Relaxed point defects in CuPt3 (Pm-3m)

Each is one defect in a periodic cell, named by the atoms that it adds and removes. Nearby atoms may have rearranged, and its site needn't be the most stable one. Unless it was free, the lattice is the bulk crystal's, which may come from another functional.

One interstitial H atom (Cu8HPt24), relaxed in r2SCAN with the lattice free:
33
Lattice="0 -7.7523 -0.0047 7.7395 7.7524 0.0047 0 7.7571 7.7571" pbc="T T T"
Pt 0.019 -5.812 1.905
Pt 1.96 -3.877 1.902
Pt 0.019 -1.953 1.912
Pt 1.96 -0.018 1.864
Pt 3.9 1.941 1.91
Pt 5.829 3.869 1.919
Pt 3.901 5.799 1.917
Pt 5.829 7.745 1.917
H 1.96 0.247 3.604
Pt 1.96 1.987 3.869
Cu 0.018 3.875 3.859
Cu 3.901 3.875 3.859
Pt 1.96 5.78 3.863
Pt 5.829 5.799 3.86
Cu 3.951 7.739 3.869
Cu 7.708 7.739 3.869
Pt 5.829 9.691 3.863
Pt 0.019 1.939 5.804
Pt 1.96 3.878 5.806
Pt 0.021 5.807 5.801
Pt 3.899 5.807 5.801
Pt 1.96 7.745 5.828
Pt 5.829 7.748 5.809
Pt 3.901 9.691 5.809
Pt 5.829 11.625 5.802
Pt 1.96 1.949 7.728
Cu 0.023 3.875 7.733
Pt 1.96 5.802 7.73
Cu 0.018 7.749 7.733
Cu 3.901 7.749 7.733
Pt 5.829 9.689 7.739
Cu 3.896 11.627 7.738
Pt 5.829 13.563 7.74
